Relaxed crystal structures

Mg5Tl (R32), relaxed in r2SCAN:
{"group": "R32", "cell": {"a": 5.496, "c": 15.646}, "sites": [["Mg", "6c", 0, 0, 0.1678], ["Mg", "9d", 0.6678, 0, 0], ["Tl", "3b", 0, 0, 0.5]]}

Mg5In (P4/mmm), relaxed in r2SCAN:
{"group": "P4/mmm", "cell": {"a": 4.479, "c": 13.38}, "sites": [["In", "2g", 0, 0, 0.1656], ["Mg", "2h", 0.5, 0.5, 0.1648], ["Mg", "2f", 0, 0.5, 0], ["Mg", "4i", 0, 0.5, 0.3305], ["Mg", "1b", 0, 0, 0.5], ["Mg", "1d", 0.5, 0.5, 0.5]]}

Mg5In (R3), relaxed in r2SCAN:
{"group": "R3", "cell": {"a": 13.714, "c": 7.718}, "sites": [["In", "9b", 0.1572, 0.8917, 0], ["Mg", "9b", 0.8471, 0.1028, -0.0012], ["Mg", "9b", 0.3179, 0.7903, -0.0015], ["Mg", "9b", 0.6892, 0.2132, 1.0028], ["Mg", "9b", 0.6316, 0.5787, 0.0011], ["Mg", "9b", 0.3679, 0.4217, -0.0007]]}

Mg5Pb (R3), relaxed in r2SCAN:
{"group": "R3", "cell": {"a": 13.851, "c": 7.826}, "sites": [["Pb", "9b", 0.155, 0.8963, 0], ["Mg", "9b", 0.8435, 0.1032, -0.0046], ["Mg", "9b", 0.3165, 0.7885, 1.0008], ["Mg", "9b", 0.6876, 0.2127, -0.0025], ["Mg", "9b", 0.6298, 0.5757, -0.002], ["Mg", "9b", 0.3684, 0.4221, 0.0033]]}

Mg5Pb (R-3m), relaxed in r2SCAN:
{"group": "R-3m", "cell": {"a": 4.952, "c": 62.028}, "sites": [["Pb", "3a", 0, 0, 0], ["Mg", "6c", "1/3", "2/3", 0.0157], ["Mg", "6c", 0, 0, 0.0477], ["Pb", "6c", "1/3", "2/3", 0.0644], ["Mg", "6c", "2/3", "1/3", 0.0821], ["Mg", "6c", 0, 0, 0.1018], ["Mg", "6c", "1/3", "2/3", 0.1162], ["Mg", "6c", "2/3", "1/3", 0.1322], ["Mg", "6c", 0, 0, 0.1507], ["Mg", "3b", 0, 0, 0.5]]}

Mg5Tl (R3), relaxed in r2SCAN:
{"group": "R3", "cell": {"a": 13.753, "c": 7.742}, "sites": [["Tl", "9b", 0.1576, 0.8943, 0], ["Mg", "9b", 0.8453, 0.102, 0.9978], ["Mg", "9b", 0.318, 0.7897, 0.9988], ["Mg", "9b", 0.6886, 0.2127, 0.0013], ["Mg", "9b", 0.6309, 0.5775, 0.0004], ["Mg", "9b", 0.3675, 0.4216, 0.0003]]}

Mg5Tl (Cm), relaxed in r2SCAN:
{"group": "Cm", "cell": {"a": 18.62, "b": 4.579, "c": 10.856, "beta": 115.11}, "sites": [["Tl", "2a", 0.6316, 0, 0.0526], ["Mg", "2a", 0.258, 0, 0.1011], ["Mg", "2a", 0.8909, 0, 0.138], ["Mg", "2a", 0.5168, 0, 0.1777], ["Mg", "2a", 0.1483, 0, 0.2477], ["Mg", "2a", 0.7878, 0, 0.3121], ["Mg", "2a", 0.4164, 0, 0.3598], ["Mg", "2a", 0.0435, 0, 0.4032], ["Mg", "2a", 0.6766, 0, 0.466], ["Mg", "2a", 0.3083, 0, 0.5219], ["Mg", "2a", 0.9426, 0, 0.5822], ["Tl", "2a", 0.5696, 0, 0.6237], ["Mg", "2a", 0.1986, 0, 0.6756], ["Mg", "2a", 0.8392, 0, 0.7413], ["Mg", "2a", 0.4683, 0, 0.8064], ["Mg", "2a", 0.0932, 0, 0.8517], ["Mg", "2a", 0.7252, 0, 0.885], ["Tl", "2a", 0.3527, 0, 0.9361]]}

Mg5In (Cm), relaxed in r2SCAN:
{"group": "Cm", "cell": {"a": 18.63, "b": 4.565, "c": 10.8, "beta": 114.85}, "sites": [["In", "2a", 0.6316, 0, 0.0526], ["Mg", "2a", 0.2545, 0, 0.0993], ["Mg", "2a", 0.8868, 0, 0.1323], ["Mg", "2a", 0.5113, 0, 0.1684], ["Mg", "2a", 0.1442, 0, 0.2442], ["Mg", "2a", 0.7862, 0, 0.3114], ["Mg", "2a", 0.4137, 0, 0.3565], ["Mg", "2a", 0.0384, 0, 0.399], ["Mg", "2a", 0.6709, 0, 0.4609], ["Mg", "2a", 0.3059, 0, 0.5202], ["Mg", "2a", 0.9412, 0, 0.5806], ["In", "2a", 0.5655, 0, 0.6223], ["Mg", "2a", 0.1924, 0, 0.6697], ["Mg", "2a", 0.8357, 0, 0.738], ["Mg", "2a", 0.467, 0, 0.8092], ["Mg", "2a", 0.0909, 0, 0.8491], ["Mg", "2a", 0.722, 0, 0.8803], ["In", "2a", 0.3458, 0, 0.929]]}

Mg5Tl (Cm), relaxed in r2SCAN:
{"group": "Cm", "cell": {"a": 17.011, "b": 4.644, "c": 11.754, "beta": 115.93}, "sites": [["Mg", "2a", 0.6184, 0, 0.0474], ["Tl", "2a", 0.2612, 0, 0.104], ["Mg", "2a", 0.9121, 0, 0.1622], ["Tl", "2a", 0.5408, 0, 0.2312], ["Mg", "2a", 0.1577, 0, 0.2606], ["Mg", "2a", 0.793, 0, 0.3102], ["Mg", "2a", 0.4256, 0, 0.3663], ["Mg", "2a", 0.0632, 0, 0.4346], ["Mg", "2a", 0.6975, 0, 0.4883], ["Mg", "2a", 0.3204, 0, 0.5279], ["Mg", "2a", 0.9491, 0, 0.5757], ["Mg", "2a", 0.5868, 0, 0.6411], ["Mg", "2a", 0.2211, 0, 0.7005], ["Mg", "2a", 0.8595, 0, 0.7612], ["Tl", "2a", 0.4761, 0, 0.7841], ["Mg", "2a", 0.1036, 0, 0.8469], ["Mg", "2a", 0.7468, 0, 0.9087], ["Mg", "2a", 0.3912, 0, 0.9664]]}

Mg5Tl (Cm), relaxed in r2SCAN:
{"group": "Cm", "cell": {"a": 18.791, "b": 4.45, "c": 11.094, "beta": 114.89}, "sites": [["Tl", "2a", 0.636, 0, 0.055], ["Mg", "2a", 0.2653, 0, 0.1059], ["Tl", "2a", 0.8975, 0, 0.152], ["Mg", "2a", 0.5237, 0, 0.1843], ["Mg", "2a", 0.1591, 0, 0.2563], ["Mg", "2a", 0.7935, 0, 0.317], ["Mg", "2a", 0.4221, 0, 0.3664], ["Mg", "2a", 0.0512, 0, 0.4101], ["Mg", "2a", 0.6812, 0, 0.4678], ["Mg", "2a", 0.3172, 0, 0.5283], ["Mg", "2a", 0.9506, 0, 0.5886], ["Mg", "2a", 0.5755, 0, 0.6312], ["Mg", "2a", 0.2063, 0, 0.6799], ["Tl", "2a", 0.8441, 0, 0.7395], ["Mg", "2a", 0.4786, 0, 0.8143], ["Mg", "2a", 0.1073, 0, 0.8517], ["Mg", "2a", 0.7358, 0, 0.8915], ["Mg", "2a", 0.3631, 0, 0.9422]]}

Mg5Tl (Cm), relaxed in r2SCAN:
{"group": "Cm", "cell": {"a": 18.676, "b": 4.558, "c": 10.971, "beta": 114.88}, "sites": [["Tl", "2a", 0.638, 0, 0.055], ["Mg", "2a", 0.2664, 0, 0.1115], ["Mg", "2a", 0.9027, 0, 0.1492], ["Tl", "2a", 0.528, 0, 0.2228], ["Mg", "2a", 0.1495, 0, 0.2508], ["Mg", "2a", 0.7922, 0, 0.3178], ["Mg", "2a", 0.421, 0, 0.3751], ["Mg", "2a", 0.0513, 0, 0.4274], ["Mg", "2a", 0.6858, 0, 0.4819], ["Mg", "2a", 0.3127, 0, 0.528], ["Mg", "2a", 0.9476, 0, 0.5927], ["Mg", "2a", 0.5767, 0, 0.6418], ["Mg", "2a", 0.2055, 0, 0.6885], ["Mg", "2a", 0.8451, 0, 0.7514], ["Mg", "2a", 0.4749, 0, 0.8156], ["Mg", "2a", 0.1013, 0, 0.8588], ["Mg", "2a", 0.7365, 0, 0.8978], ["Tl", "2a", 0.3616, 0, 0.9446]]}

Mg5Tl (Cm), no spin, relaxed in r2SCAN:
{"group": "Cm", "cell": {"a": 18.677, "b": 4.53, "c": 10.9, "beta": 114.52}, "sites": [["Tl", "2a", 0.6316, 0, 0.0526], ["Mg", "2a", 0.2597, 0, 0.1059], ["Mg", "2a", 0.8927, 0, 0.1419], ["Mg", "2a", 0.5174, 0, 0.1807], ["Mg", "2a", 0.1498, 0, 0.2519], ["Mg", "2a", 0.7881, 0, 0.3146], ["Mg", "2a", 0.4168, 0, 0.3627], ["Mg", "2a", 0.0435, 0, 0.4068], ["Tl", "2a", 0.6795, 0, 0.4712], ["Mg", "2a", 0.3125, 0, 0.5261], ["Mg", "2a", 0.9448, 0, 0.5848], ["Mg", "2a", 0.5713, 0, 0.6293], ["Mg", "2a", 0.1999, 0, 0.6788], ["Mg", "2a", 0.8391, 0, 0.7441], ["Mg", "2a", 0.4695, 0, 0.8109], ["Mg", "2a", 0.0964, 0, 0.851], ["Mg", "2a", 0.7283, 0, 0.8914], ["Tl", "2a", 0.3543, 0, 0.9394]]}

Mg5Tl (Cm), no spin, relaxed in r2SCAN:
{"group": "Cm", "cell": {"a": 15.765, "b": 4.542, "c": 12.645, "beta": 111.99}, "sites": [["Tl", "2a", 0.637, 0, 0.164], ["Mg", "2a", 0.2645, 0, 0.3146], ["Mg", "2a", 0.8942, 0, 0.4766], ["Tl", "2a", 0.5208, 0, 0.6336], ["Mg", "2a", 0.1431, 0, 0.7907], ["Mg", "2a", 0.7851, 0, 0.944], ["Mg", "2a", 0.4246, 0, 0.0903], ["Mg", "2a", 0.0534, 0, 0.2501], ["Mg", "2a", 0.6842, 0, 0.4196], ["Mg", "2a", 0.3109, 0, 0.5772], ["Mg", "2a", 0.9365, 0, 0.7481], ["Mg", "2a", 0.5628, 0, 0.9072], ["Mg", "2a", 0.2019, 0, 0.0529], ["Mg", "2a", 0.8453, 0, 0.2073], ["Mg", "2a", 0.4721, 0, 0.3627], ["Mg", "2a", 0.0999, 0, 0.5192], ["Mg", "2a", 0.7259, 0, 0.6798], ["Tl", "2a", 0.3494, 0, 0.8329]]}
